Relaxed structures from a DFT study of these cases:
- H2 adsorbed on AlN(0001), with NH2 on three in four of the top Al atoms and NH3 on the rest, carrying the product of Ru(tmm)(CO)3 → Ru(tmm)(CO)2* + CO
- the reaction Ru(tmm)(CO)2* + H2 → Ru(tmm)(CO)2(H2) (which leaves the surface) on AlN(0001), with NH2 on three in four of the top Al atoms and NH3 on the rest, carrying the product of Ru(tmm)(CO)3 → Ru(tmm)(CO)2* + CO
- the reaction Ru(tmm)(CO)2* + H2 → RuH(CO)2(tmm·H)* (and then RuC6H8O2 leaves to the gas) on AlN(0001), with NH2 on three in four of the top Al atoms and NH3 on the rest, carrying the product of Ru(tmm)(CO)3 → Ru(tmm)(CO)2* + CO
- the reaction Ru(tmm)(CO)2* + H2 → Ru(tmm)(CO)(H2)* + CO on AlN(0001), with NH2 on three in four of the top Al atoms and NH3 on the rest, carrying the product of Ru(tmm)(CO)3 → Ru(tmm)(CO)2* + CO

They can include metastable forms and reference structures, such as a clean host or a free molecule. Learned potentials proposed many of the starting structures, and made any amorphous part.

A slab (Al48C6H42N60O2Ru), relaxed in r2SCAN+rVV10 with the first 57 atoms held:
159
Lattice="10.7517 0 0 -5.3759 9.3113 0 0 0 32.5" pbc="T T F"
H 1.787 0.009 6
H -0.886 1.552 6
H 1.786 3.095 6
H 7.163 3.113 6
H 4.49 4.656 6
H 1.787 6.216 6
H 7.163 6.199 6
H -0.885 7.759 6
H 1.787 9.303 6
N 7.169 0.002 7.022
N 4.48 1.552 7.023
N 9.854 1.552 7.022
N 1.793 3.106 7.022
N 7.169 3.103 7.022
N -0.896 4.656 7.023
N 4.478 4.656 7.022
N -3.583 6.209 7.023
N 1.793 6.206 7.022
N -0.897 7.76 7.023
N 4.48 7.759 7.023
N -3.583 9.31 7.023
Al 3.621 0.063 7.587
Al 0.896 1.552 7.617
Al 6.199 1.552 7.587
Al 3.62 3.041 7.587
Al -1.755 3.167 7.587
Al 0.823 4.656 7.587
Al 6.272 4.656 7.617
Al -1.755 6.144 7.587
Al 3.62 6.271 7.587
Al 0.896 7.76 7.617
Al 6.199 7.759 7.587
Al 3.621 9.248 7.587
N 3.584 0 9.482
N 8.96 0 9.482
N 0.896 1.552 9.482
N 6.272 1.552 9.482
N -1.792 3.104 9.482
N 3.584 3.104 9.482
N 0.896 4.656 9.482
N 6.272 4.656 9.482
N -1.792 6.207 9.482
N 3.584 6.207 9.482
N -4.48 7.759 9.482
N 0.896 7.759 9.482
Al 1.792 0 10.07
Al 7.168 0 10.07
Al -0.896 1.552 10.07
Al 4.48 1.552 10.07
Al 1.792 3.104 10.07
Al 7.168 3.104 10.07
Al -0.896 4.656 10.07
Al 4.48 4.656 10.07
Al -3.584 6.207 10.07
Al 1.792 6.207 10.07
Al -0.896 7.759 10.07
Al 4.48 7.759 10.07
N 1.788 0.004 11.949
N 1.787 3.098 11.947
N 4.485 4.654 11.946
N 1.79 6.213 11.948
N -0.891 7.762 11.95
N -0.892 1.55 11.956
N 4.481 1.551 11.959
N 7.168 3.107 11.951
N -0.896 4.655 11.954
N 7.163 6.206 11.953
N 4.482 7.759 11.959
N 1.79 9.309 11.951
Al 8.954 0 12.567
Al 0.898 1.549 12.584
Al 6.28 1.553 12.567
Al 3.578 3.11 12.554
Al 8.959 3.101 12.566
Al 0.901 4.657 12.557
Al 6.272 4.653 12.581
Al -1.794 6.212 12.556
Al 3.583 6.2 12.559
Al -4.474 7.764 12.571
Al 0.897 7.761 12.583
Al -1.8 9.306 12.561
N 3.574 3.109 14.429
N 0.903 4.658 14.433
N -1.792 6.213 14.43
N 3.585 6.195 14.436
N -1.806 9.309 14.445
N 0.9 1.546 14.467
N 6.277 1.558 14.453
N -1.786 3.104 14.452
N 6.272 4.649 14.459
N -4.472 7.771 14.46
N 0.898 7.762 14.463
N 3.574 9.303 14.451
Al 4.472 1.554 14.96
Al -0.891 4.666 14.981
Al 4.477 7.751 14.986
Al 1.802 0.009 15.111
Al 7.157 0.002 15.094
Al 9.854 1.541 15.062
Al 1.787 3.104 15.069
Al 7.177 3.11 15.095
Al 4.483 4.645 15.07
Al -3.581 6.203 15.062
Al 1.794 6.21 15.068
Al -0.898 7.759 15.073
N 7.039 0.035 16.94
N 9.887 1.391 16.895
N 4.43 1.57 16.882
N 1.693 3.116 16.918
N 7.29 3.188 16.939
N 4.522 4.51 16.923
N -0.828 4.74 16.918
N 7.116 6.196 16.917
N 1.871 6.27 16.927
N 4.445 7.603 16.922
N -0.872 7.705 16.922
N -3.687 9.25 17.041
H 0.744 0.353 17.125
H 5.227 1.043 17.249
H 4.474 2.563 17.188
H 0.018 4.24 17.238
H 7.194 5.225 17.222
H -0.788 5.743 17.189
H 5.262 7.038 17.205
H 3.559 7.111 17.176
H -3.842 8.257 17.215
H -0.08 8.26 17.244
H 9.066 1.003 17.339
H 3.579 1.143 17.257
H -1.669 4.321 17.32
H 5.344 4.93 17.342
H 1.074 6.749 17.333
H 7.178 0.908 17.427
H 1.525 2.219 17.358
H 8.012 2.646 17.392
H 2.504 3.472 17.41
H 3.753 4.934 17.427
H 1.849 5.355 17.366
H -2.846 6.648 17.362
H -1.657 8.109 17.421
H 4.497 8.498 17.402
H -0.5 2.121 17.488
H 6.483 3.227 17.547
H 1.984 8.587 17.524
H 6.139 6.957 19.236
H -2.132 6.988 19.259
Ru 1.925 0.286 19.422
C 0.52 1.508 19.608
C 3.256 1.59 19.596
O -0.328 2.245 19.886
O 4.051 2.381 19.873
C 6.137 7.732 19.994
C -2.188 7.788 19.986
H 5.194 7.922 20.494
H -1.252 8.045 20.469
C -3.403 7.971 20.708
C -3.425 9.14 21.541
H 2.863 0.124 22.047
H 1.032 0.084 22.056

A slab (Al48C5H44N60ORu), relaxed in r2SCAN+rVV10 with the first 57 atoms held:
159
Lattice="10.7517 0 0 -5.3759 9.3113 0 0 0 32.5" pbc="T T F"
H 1.787 0.009 6
H -0.886 1.552 6
H 1.786 3.095 6
H 7.163 3.113 6
H 4.49 4.656 6
H 1.787 6.216 6
H 7.163 6.199 6
H -0.885 7.759 6
H 1.787 9.303 6
N 7.169 0.002 7.022
N 4.48 1.552 7.023
N 9.854 1.552 7.022
N 1.793 3.106 7.022
N 7.169 3.103 7.022
N -0.896 4.656 7.023
N 4.478 4.656 7.022
N -3.583 6.209 7.023
N 1.793 6.206 7.022
N -0.897 7.76 7.023
N 4.48 7.759 7.023
N -3.583 9.31 7.023
Al 3.621 0.063 7.587
Al 0.896 1.552 7.617
Al 6.199 1.552 7.587
Al 3.62 3.041 7.587
Al -1.755 3.167 7.587
Al 0.823 4.656 7.587
Al 6.272 4.656 7.617
Al -1.755 6.144 7.587
Al 3.62 6.271 7.587
Al 0.896 7.76 7.617
Al 6.199 7.759 7.587
Al 3.621 9.248 7.587
N 3.584 0 9.482
N 8.96 0 9.482
N 0.896 1.552 9.482
N 6.272 1.552 9.482
N -1.792 3.104 9.482
N 3.584 3.104 9.482
N 0.896 4.656 9.482
N 6.272 4.656 9.482
N -1.792 6.207 9.482
N 3.584 6.207 9.482
N -4.48 7.759 9.482
N 0.896 7.759 9.482
Al 1.792 0 10.07
Al 7.168 0 10.07
Al -0.896 1.552 10.07
Al 4.48 1.552 10.07
Al 1.792 3.104 10.07
Al 7.168 3.104 10.07
Al -0.896 4.656 10.07
Al 4.48 4.656 10.07
Al -3.584 6.207 10.07
Al 1.792 6.207 10.07
Al -0.896 7.759 10.07
Al 4.48 7.759 10.07
N 1.792 0.005 11.946
N 4.484 4.652 11.949
N 1.795 6.214 11.947
N 7.159 6.206 11.949
N -0.89 7.759 11.948
N 7.165 -0.001 11.951
N -0.891 1.548 11.954
N 4.481 1.552 11.958
N 1.785 3.101 11.951
N 7.169 3.108 11.952
N -0.897 4.654 11.954
N 4.481 7.759 11.962
Al -1.799 6.21 12.55
Al 8.954 0.003 12.569
Al 0.897 1.548 12.583
Al 6.279 1.556 12.568
Al 3.577 3.108 12.561
Al 8.961 3.097 12.568
Al 0.9 4.663 12.557
Al 6.27 4.653 12.584
Al 3.585 6.198 12.566
Al -4.472 7.766 12.566
Al 0.9 7.76 12.581
Al -1.794 9.306 12.555
N 3.565 3.101 14.442
N 0.897 4.679 14.434
N -1.808 6.208 14.42
N 3.596 6.191 14.448
N -1.792 9.304 14.436
N 0.902 1.542 14.464
N 6.274 1.563 14.452
N -1.781 3.093 14.453
N 6.268 4.652 14.462
N -4.466 7.78 14.453
N 0.899 7.759 14.458
N 3.572 9.307 14.452
Al 4.472 1.55 14.969
Al -0.898 4.665 14.972
Al -0.898 7.744 15.049
Al 4.483 7.755 14.974
Al 1.819 0.013 15.091
Al 7.154 0.004 15.091
Al 9.861 1.537 15.086
Al 1.765 3.118 15.058
Al 7.179 3.111 15.092
Al 4.482 4.63 15.089
Al 1.805 6.219 15.082
Al 7.161 6.207 15.064
N 7.011 0.041 16.936
N 9.894 1.35 16.928
N 4.468 1.506 16.896
N 1.544 3.123 16.874
N 7.309 3.198 16.934
N 4.52 4.43 16.927
N -0.939 4.756 16.901
N 7.017 6.212 16.915
N 1.923 6.341 16.926
N -0.866 7.636 16.896
N 4.503 7.688 16.908
N -3.593 9.307 17.027
H 0.857 0.436 17.141
H 5.269 0.931 17.192
H 4.59 2.472 17.229
H -1.833 4.365 17.221
H 7.036 5.246 17.237
H -0.872 5.762 17.168
H 5.32 7.114 17.199
H 3.611 7.271 17.214
H -0.055 8.167 17.209
H -3.78 8.326 17.232
H 3.623 1.105 17.315
H -0.157 4.204 17.266
H 4.59 8.637 17.278
H 7.188 0.892 17.449
H 9.054 1.035 17.392
H 1.747 2.292 17.414
H 7.991 2.63 17.413
H 1.8 3.913 17.446
H 3.682 4.162 17.423
H 2.497 5.673 17.421
H -2.999 6.657 17.449
H -1.646 8.069 17.379
H -0.391 2.052 17.488
H 6.474 3.291 17.496
H 5.05 5.059 17.514
H 1.085 6.501 17.471
H 1.941 8.549 17.47
H -0.498 8.788 19.114
H -4.954 9.291 19.245
H -2.099 6.902 19.272
Ru 2.164 0.296 19.439
C 2.293 2.137 19.581
O 2.508 3.252 19.833
C -1.083 9.307 19.864
H 0.522 0.401 19.984
C -2.657 7.468 20.01
H 4.779 0.852 20.318
H -3.43 6.925 20.541
C -1.981 8.53 20.675
C 2.581 0.016 21.543
H 3.024 0.878 22.028
H -3.594 8.844 22.093

A slab (Al48C5H44N60ORu), relaxed in r2SCAN+rVV10 with the first 57 atoms held:
159
Lattice="10.7517 0 0 -5.3759 9.3113 0 0 0 32.5" pbc="T T F"
H 1.787 0.009 6
H -0.886 1.552 6
H 1.786 3.095 6
H 7.163 3.113 6
H 4.49 4.656 6
H 1.787 6.216 6
H 7.163 6.199 6
H -0.885 7.759 6
H 1.787 9.303 6
N 7.169 0.002 7.022
N 4.48 1.552 7.023
N 9.854 1.552 7.022
N 1.793 3.106 7.022
N 7.169 3.103 7.022
N -0.896 4.656 7.023
N 4.478 4.656 7.022
N -3.583 6.209 7.023
N 1.793 6.206 7.022
N -0.897 7.76 7.023
N 4.48 7.759 7.023
N -3.583 9.31 7.023
Al 3.621 0.063 7.587
Al 0.896 1.552 7.617
Al 6.199 1.552 7.587
Al 3.62 3.04 7.587
Al -1.755 3.167 7.587
Al 0.823 4.656 7.587
Al 6.272 4.656 7.617
Al -1.755 6.144 7.587
Al 3.62 6.271 7.587
Al 0.896 7.76 7.617
Al 6.199 7.759 7.587
Al 3.621 9.248 7.587
N 3.584 0 9.482
N 8.96 0 9.482
N 0.896 1.552 9.482
N 6.272 1.552 9.482
N -1.792 3.104 9.482
N 3.584 3.104 9.482
N 0.896 4.656 9.482
N 6.272 4.656 9.482
N -1.792 6.208 9.482
N 3.584 6.208 9.482
N -4.48 7.759 9.482
N 0.896 7.759 9.482
Al 1.792 0 10.07
Al 7.168 0 10.07
Al -0.896 1.552 10.07
Al 4.48 1.552 10.07
Al 1.792 3.104 10.07
Al 7.168 3.104 10.07
Al -0.896 4.656 10.07
Al 4.48 4.656 10.07
Al -3.584 6.208 10.07
Al 1.792 6.208 10.07
Al -0.896 7.759 10.07
Al 4.48 7.759 10.07
N 1.791 0.005 11.946
N 4.484 4.652 11.948
N 1.794 6.214 11.948
N 7.159 6.206 11.949
N -0.89 7.759 11.948
N 7.165 -0.001 11.951
N -0.891 1.549 11.953
N 4.481 1.553 11.958
N 1.786 3.101 11.951
N 7.169 3.108 11.952
N -0.897 4.654 11.954
N 4.481 7.759 11.961
Al 8.954 0.003 12.567
Al 0.897 1.549 12.583
Al 6.278 1.556 12.568
Al 3.577 3.108 12.562
Al 8.96 3.097 12.567
Al 0.9 4.663 12.558
Al 6.27 4.654 12.583
Al -1.799 6.21 12.55
Al 3.585 6.198 12.565
Al -4.472 7.766 12.565
Al 0.9 7.76 12.581
Al -1.795 9.306 12.555
N 3.565 3.101 14.442
N 0.897 4.678 14.436
N -1.807 6.209 14.422
N 3.596 6.191 14.448
N -1.793 9.303 14.436
N 0.902 1.542 14.464
N 6.274 1.563 14.452
N -1.781 3.094 14.453
N 6.269 4.653 14.462
N -4.467 7.779 14.451
N 0.9 7.759 14.458
N 3.572 9.307 14.451
Al 4.471 1.55 14.969
Al -0.898 4.665 14.972
Al 4.483 7.755 14.972
Al 1.817 0.012 15.088
Al 7.155 0.004 15.09
Al 9.861 1.537 15.084
Al 1.766 3.117 15.06
Al 7.179 3.111 15.092
Al 4.483 4.63 15.088
Al 1.805 6.219 15.082
Al 7.161 6.208 15.066
Al -0.897 7.746 15.051
N 7.017 0.043 16.935
N 9.894 1.355 16.926
N 4.472 1.502 16.896
N 1.55 3.118 16.879
N 7.307 3.2 16.934
N 4.519 4.428 16.926
N -0.938 4.76 16.901
N 7.015 6.212 16.917
N 1.923 6.34 16.927
N -0.861 7.639 16.897
N 4.497 7.69 16.907
N -3.603 9.293 17.019
H 0.85 0.426 17.14
H 5.277 0.93 17.187
H 4.594 2.466 17.231
H -1.832 4.369 17.222
H 7.031 5.245 17.237
H -0.872 5.767 17.164
H 5.313 7.116 17.199
H 3.603 7.272 17.208
H -0.049 8.168 17.212
H -3.793 8.31 17.21
H 3.635 1.096 17.327
H -0.157 4.211 17.269
H 4.583 8.639 17.277
H 7.192 0.894 17.447
H 9.053 1.049 17.393
H 1.758 2.284 17.413
H 7.988 2.634 17.417
H 3.676 4.157 17.412
H 2.494 5.669 17.421
H -1.639 8.067 17.388
H -0.387 2.063 17.476
H 6.471 3.295 17.494
H 1.799 3.906 17.456
H 5.04 5.062 17.516
H 1.084 6.503 17.47
H -3.009 6.657 17.461
H 1.945 8.552 17.471
H -1.936 6.915 19.241
H -0.424 8.852 19.155
Ru 2.198 0.245 19.4
H -4.854 8.963 19.441
H 0.438 0.496 19.456
C 2.275 2.089 19.601
C 4.316 0.033 19.882
O 2.434 3.2 19.897
C -2.547 7.443 19.964
H 4.751 0.908 20.353
H -3.312 6.857 20.46
C -1.949 8.529 20.668
C -2.837 9.276 21.51
H 2.92 0.838 22.026
H -3.633 8.745 22.022

A slab (Al48C6H44N60O2Ru), relaxed in r2SCAN+rVV10 with the first 57 atoms held:
161
Lattice="10.7517 0 0 -5.3759 9.3113 0 0 0 32.5" pbc="T T F"
H 1.787 0.009 6
H -0.886 1.552 6
H 1.786 3.095 6
H 7.163 3.113 6
H 4.49 4.656 6
H 1.787 6.216 6
H 7.163 6.199 6
H -0.885 7.759 6
H 1.787 9.303 6
N 7.169 0.002 7.022
N 4.48 1.552 7.023
N 9.854 1.552 7.022
N 1.793 3.106 7.022
N 7.169 3.103 7.022
N -0.896 4.656 7.023
N 4.478 4.656 7.022
N -3.583 6.209 7.023
N 1.793 6.206 7.022
N -0.897 7.76 7.023
N 4.48 7.759 7.023
N -3.583 9.31 7.023
Al 3.621 0.063 7.587
Al 0.896 1.552 7.617
Al 6.199 1.552 7.587
Al 3.62 3.041 7.587
Al -1.755 3.167 7.587
Al 0.823 4.656 7.587
Al 6.272 4.656 7.617
Al -1.755 6.144 7.587
Al 3.62 6.271 7.587
Al 0.896 7.76 7.617
Al 6.199 7.759 7.587
Al 3.621 9.248 7.587
N 3.584 0 9.482
N 8.96 0 9.482
N 0.896 1.552 9.482
N 6.272 1.552 9.482
N -1.792 3.104 9.482
N 3.584 3.104 9.482
N 0.896 4.656 9.482
N 6.272 4.656 9.482
N -1.792 6.207 9.482
N 3.584 6.207 9.482
N -4.48 7.759 9.482
N 0.896 7.759 9.482
Al 1.792 0 10.07
Al 7.168 0 10.07
Al -0.896 1.552 10.07
Al 4.48 1.552 10.07
Al 1.792 3.104 10.07
Al 7.168 3.104 10.07
Al -0.896 4.656 10.07
Al 4.48 4.656 10.07
Al -3.584 6.207 10.07
Al 1.792 6.207 10.07
Al -0.896 7.759 10.07
Al 4.48 7.759 10.07
N 1.79 0.003 11.949
N 1.787 3.098 11.948
N 4.485 4.655 11.945
N 1.791 6.214 11.945
N 7.166 -0.001 11.953
N -0.893 1.549 11.955
N 4.482 1.551 11.957
N 7.168 3.106 11.953
N -0.898 4.654 11.952
N 7.161 6.206 11.951
N -0.891 7.762 11.95
N 4.481 7.761 11.961
Al 8.955 0.002 12.573
Al 0.895 1.547 12.583
Al 6.278 1.553 12.572
Al 3.581 3.108 12.553
Al 8.959 3.099 12.569
Al 0.9 4.659 12.551
Al 6.271 4.653 12.582
Al -1.796 6.211 12.552
Al 3.583 6.201 12.559
Al -4.474 7.764 12.571
Al 0.899 7.761 12.582
Al -1.797 9.309 12.56
N 3.576 0 14.444
N 3.576 3.108 14.426
N 0.9 4.663 14.424
N -1.797 6.211 14.424
N 3.585 6.195 14.436
N 0.897 1.542 14.465
N 6.272 1.558 14.461
N -1.784 3.1 14.456
N 6.271 4.65 14.461
N -4.471 7.772 14.46
N 0.899 7.761 14.46
N 3.575 9.306 14.461
Al 4.469 1.556 14.979
Al 1.783 3.107 15.044
Al -0.891 4.666 14.976
Al 4.479 7.748 14.988
Al 1.808 0.009 15.101
Al 7.155 0.001 15.099
Al 9.858 1.541 15.084
Al 7.177 3.111 15.093
Al 4.481 4.644 15.07
Al -3.582 6.204 15.068
Al 1.794 6.209 15.068
Al -0.899 7.754 15.059
N 7.029 0.036 16.945
N 9.898 1.394 16.923
N 4.423 1.602 16.911
N 1.662 3.114 16.882
N 7.299 3.191 16.937
N 4.515 4.506 16.925
N -0.839 4.745 16.911
N 7.09 6.194 16.919
N 1.863 6.277 16.926
N 4.449 7.604 16.922
N -0.879 7.701 16.908
N -3.648 9.26 17.031
H 0.789 0.369 17.13
H 4.462 2.607 17.188
H 0.002 4.233 17.226
H 7.173 5.226 17.23
H -0.797 5.745 17.186
H 3.567 7.112 17.184
H 5.272 7.051 17.219
H -3.823 8.271 17.216
H -0.092 8.279 17.205
H 5.231 1.094 17.28
H 3.585 1.174 17.315
H 1.556 2.199 17.303
H -1.688 4.326 17.297
H 5.325 4.955 17.337
H 1.075 6.772 17.33
H 7.186 0.915 17.417
H 9.097 1.001 17.396
H 8.02 2.635 17.377
H 2.43 3.522 17.397
H 3.738 4.927 17.421
H 1.844 5.379 17.395
H -2.918 6.667 17.416
H -1.678 8.127 17.365
H 4.483 8.51 17.382
H -0.421 2.076 17.53
H 6.493 3.229 17.544
H 1.996 8.6 17.533
H -2.076 6.951 19.242
H -0.55 8.9 19.153
Ru 1.997 0.245 19.442
C 1.999 2.106 19.645
C 0.143 0.032 19.666
H 5.052 6.149 19.711
C 4.209 0.067 19.904
H 4.571 5.627 19.936
O 4.398 9.237 19.928
O 2.078 3.212 19.97
C -2.66 7.466 19.997
H 4.629 0.951 20.37
H -3.39 6.867 20.527
C -2.046 8.559 20.675
C -2.925 9.29 21.543
H 2.825 0.87 22.032
H -3.688 8.746 22.086

A slab (Al48C6H44N60O2Ru), relaxed in r2SCAN+rVV10 with the first 57 atoms held:
161
Lattice="10.7517 0 0 -5.3759 9.3113 0 0 0 32.5" pbc="T T F"
H 1.787 0.009 6
H -0.886 1.552 6
H 1.786 3.095 6
H 7.163 3.113 6
H 4.49 4.656 6
H 1.787 6.216 6
H 7.163 6.199 6
H -0.885 7.759 6
H 1.787 9.303 6
N 7.169 0.002 7.022
N 4.48 1.552 7.023
N 9.854 1.552 7.022
N 1.793 3.106 7.022
N 7.169 3.103 7.022
N -0.896 4.656 7.023
N 4.478 4.656 7.022
N -3.583 6.209 7.023
N 1.793 6.206 7.022
N -0.897 7.76 7.023
N 4.48 7.759 7.023
N -3.583 9.31 7.023
Al 3.621 0.063 7.587
Al 0.896 1.552 7.617
Al 6.199 1.552 7.587
Al 3.62 3.041 7.587
Al -1.755 3.167 7.587
Al 0.823 4.656 7.587
Al 6.272 4.656 7.617
Al -1.755 6.144 7.587
Al 3.62 6.271 7.587
Al 0.896 7.76 7.617
Al 6.199 7.759 7.587
Al 3.621 9.248 7.587
N 3.584 0 9.482
N 8.96 0 9.482
N 0.896 1.552 9.482
N 6.272 1.552 9.482
N -1.792 3.104 9.482
N 3.584 3.104 9.482
N 0.896 4.656 9.482
N 6.272 4.656 9.482
N -1.792 6.207 9.482
N 3.584 6.207 9.482
N -4.48 7.759 9.482
N 0.896 7.759 9.482
Al 1.792 0 10.07
Al 7.168 0 10.07
Al -0.896 1.552 10.07
Al 4.48 1.552 10.07
Al 1.792 3.104 10.07
Al 7.168 3.104 10.07
Al -0.896 4.656 10.07
Al 4.48 4.656 10.07
Al -3.584 6.207 10.07
Al 1.792 6.207 10.07
Al -0.896 7.759 10.07
Al 4.48 7.759 10.07
N 1.791 0.005 11.947
N 4.484 4.652 11.948
N 1.794 6.214 11.948
N 7.159 6.206 11.95
N -0.89 7.759 11.949
N -0.891 1.549 11.953
N 4.481 1.552 11.958
N 1.785 3.101 11.951
N 7.169 3.108 11.951
N -0.897 4.654 11.954
N 4.481 7.759 11.962
N 1.789 9.31 11.951
Al 8.954 0.003 12.569
Al 0.897 1.548 12.583
Al 6.279 1.555 12.567
Al 3.577 3.108 12.559
Al 8.96 3.097 12.567
Al 0.9 4.663 12.557
Al 6.27 4.654 12.582
Al -1.799 6.21 12.551
Al 3.585 6.199 12.566
Al -4.473 7.766 12.567
Al 0.9 7.76 12.582
Al -1.795 9.306 12.556
N 3.565 3.101 14.438
N 0.897 4.678 14.434
N -1.807 6.209 14.423
N 3.595 6.191 14.449
N -1.793 9.303 14.438
N 0.902 1.542 14.465
N 6.275 1.563 14.451
N -1.781 3.095 14.451
N 6.269 4.653 14.46
N -4.467 7.78 14.455
N 0.899 7.759 14.46
N 3.572 9.308 14.452
Al 4.473 1.551 14.965
Al -0.898 4.664 14.973
Al 4.481 7.756 14.976
Al 1.817 0.013 15.092
Al 7.154 0.004 15.093
Al 9.859 1.538 15.087
Al 1.767 3.118 15.056
Al 7.179 3.112 15.092
Al 4.483 4.63 15.084
Al 1.805 6.218 15.084
Al 7.16 6.207 15.065
Al -0.897 7.745 15.052
N 7.007 0.041 16.937
N 9.9 1.363 16.924
N 4.475 1.503 16.892
N 1.558 3.124 16.874
N 7.314 3.199 16.933
N 4.519 4.42 16.92
N -0.941 4.755 16.902
N 7.018 6.213 16.917
N 1.917 6.334 16.928
N -0.872 7.64 16.902
N 4.501 7.687 16.908
N -3.6 9.301 17.032
H 0.848 0.43 17.141
H 5.282 0.93 17.182
H 4.594 2.469 17.226
H -1.835 4.36 17.219
H 7.028 5.246 17.239
H -0.878 5.76 17.171
H 5.317 7.113 17.2
H 3.613 7.271 17.223
H -0.06 8.165 17.221
H -3.791 8.319 17.227
H 3.632 1.096 17.305
H -0.161 4.207 17.273
H 4.588 8.629 17.292
H 7.215 0.886 17.448
H 9.094 1.026 17.428
H 1.762 2.294 17.415
H 7.998 2.623 17.402
H 1.791 3.922 17.443
H 3.666 4.153 17.393
H 2.505 5.683 17.428
H -2.982 6.646 17.439
H -1.655 8.085 17.369
H -0.363 2.053 17.479
H 6.482 3.283 17.5
H 5.03 5.05 17.521
H 1.086 6.5 17.48
H 1.939 8.547 17.468
H -0.493 8.884 19.123
H -2.061 6.961 19.241
Ru 2.074 0.283 19.447
C 2.113 2.142 19.635
H 5.177 6.218 19.623
C 0.218 0.1 19.699
C 4.287 0.06 19.884
O 2.214 3.254 19.936
H 4.598 5.85 19.911
O 9.857 0.01 19.995
C -2.623 7.492 20.001
H 4.731 0.937 20.342
H -3.357 6.912 20.546
C -1.976 8.574 20.668
C 2.546 0.015 21.543
H 2.944 0.9 22.024
H -3.598 8.8 22.097

A slab (Al48C6H42N60O2Ru), relaxed in r2SCAN+rVV10 with the first 57 atoms held:
159
Lattice="10.7517 0 0 -5.3759 9.3113 0 0 0 32.5" pbc="T T F"
H 1.787 0.009 6
H -0.886 1.552 6
H 1.786 3.095 6
H 7.163 3.113 6
H 4.49 4.656 6
H 1.787 6.216 6
H 7.163 6.199 6
H -0.885 7.759 6
H 1.787 9.303 6
N 7.169 0.002 7.022
N 4.48 1.552 7.023
N 9.854 1.552 7.022
N 1.793 3.106 7.022
N 7.169 3.103 7.022
N -0.896 4.656 7.023
N 4.478 4.656 7.022
N -3.583 6.209 7.023
N 1.793 6.206 7.022
N -0.897 7.76 7.023
N 4.48 7.759 7.023
N -3.583 9.31 7.023
Al 3.621 0.063 7.587
Al 0.896 1.552 7.617
Al 6.199 1.552 7.587
Al 3.62 3.041 7.587
Al -1.755 3.167 7.587
Al 0.823 4.656 7.587
Al 6.272 4.656 7.617
Al -1.755 6.144 7.587
Al 3.62 6.271 7.587
Al 0.896 7.76 7.617
Al 6.199 7.759 7.587
Al 3.621 9.248 7.587
N 3.584 0 9.482
N 8.96 0 9.482
N 0.896 1.552 9.482
N 6.272 1.552 9.482
N -1.792 3.104 9.482
N 3.584 3.104 9.482
N 0.896 4.656 9.482
N 6.272 4.656 9.482
N -1.792 6.207 9.482
N 3.584 6.207 9.482
N -4.48 7.759 9.482
N 0.896 7.759 9.482
Al 1.792 0 10.07
Al 7.168 0 10.07
Al -0.896 1.552 10.07
Al 4.48 1.552 10.07
Al 1.792 3.104 10.07
Al 7.168 3.104 10.07
Al -0.896 4.656 10.07
Al 4.48 4.656 10.07
Al -3.584 6.207 10.07
Al 1.792 6.207 10.07
Al -0.896 7.759 10.07
Al 4.48 7.759 10.07
N 1.791 0.005 11.947
N 4.484 4.652 11.948
N 1.794 6.214 11.948
N 7.159 6.206 11.949
N -0.89 7.759 11.949
N -0.891 1.548 11.953
N 4.481 1.552 11.958
N 1.786 3.101 11.951
N 7.169 3.108 11.952
N -0.897 4.654 11.954
N 4.481 7.759 11.962
N 1.789 9.31 11.951
Al 8.953 0.003 12.569
Al 0.897 1.549 12.583
Al 6.279 1.555 12.568
Al 3.577 3.108 12.561
Al 8.96 3.097 12.567
Al 0.9 4.663 12.558
Al 6.27 4.653 12.582
Al -1.799 6.21 12.551
Al 3.585 6.198 12.566
Al -4.473 7.766 12.566
Al 0.9 7.76 12.582
Al -1.795 9.306 12.556
N 3.566 3.101 14.44
N 0.897 4.677 14.435
N -1.807 6.209 14.423
N 3.595 6.19 14.449
N -1.793 9.303 14.438
N 0.902 1.543 14.465
N 6.274 1.562 14.452
N -1.781 3.095 14.451
N 6.269 4.652 14.459
N -4.467 7.78 14.452
N 0.899 7.758 14.46
N 3.571 9.307 14.453
Al 4.473 1.55 14.968
Al -0.898 4.664 14.973
Al 4.481 7.756 14.975
Al 1.816 0.013 15.089
Al 7.154 0.003 15.095
Al 9.859 1.538 15.086
Al 1.768 3.118 15.058
Al 7.179 3.111 15.092
Al 4.484 4.63 15.085
Al 1.804 6.218 15.084
Al 7.16 6.207 15.063
Al -0.897 7.745 15.053
N 7.008 0.042 16.94
N 9.899 1.365 16.923
N 4.469 1.5 16.897
N 1.565 3.12 16.877
N 7.311 3.2 16.932
N 4.518 4.422 16.923
N -0.943 4.755 16.902
N 7.016 6.213 16.914
N 1.915 6.334 16.927
N -0.873 7.642 16.903
N 4.497 7.684 16.907
N -3.606 9.299 17.027
H 0.841 0.427 17.132
H 5.276 0.927 17.188
H 4.587 2.465 17.234
H -1.838 4.36 17.217
H 7.026 5.247 17.237
H -0.881 5.76 17.172
H 5.313 7.113 17.202
H 3.607 7.265 17.215
H -0.061 8.167 17.223
H -3.797 8.315 17.218
H 3.625 1.092 17.306
H -0.164 4.207 17.277
H 4.579 8.625 17.292
H 7.211 0.891 17.447
H 9.091 1.031 17.427
H 1.767 2.29 17.417
H 7.991 2.624 17.408
H 3.661 4.155 17.388
H 2.493 5.676 17.429
H -2.988 6.649 17.439
H -1.656 8.086 17.371
H -0.361 2.054 17.478
H 6.476 3.29 17.495
H 1.784 3.918 17.453
H 5.024 5.059 17.523
H 1.083 6.507 17.476
H 1.946 8.553 17.475
H -0.524 8.895 19.146
H -2.069 6.955 19.227
Ru 2.033 0.261 19.445
C 0.18 0.024 19.669
C 2.029 2.12 19.653
C 4.242 0.059 19.904
O 4.442 9.194 19.941
O 2.093 3.23 19.968
C -2.647 7.473 19.985
H 4.672 0.935 20.377
H -3.389 6.882 20.508
C -2.02 8.554 20.671
C -2.891 9.288 21.544
H 2.869 0.861 22.039
H -3.659 8.749 22.085
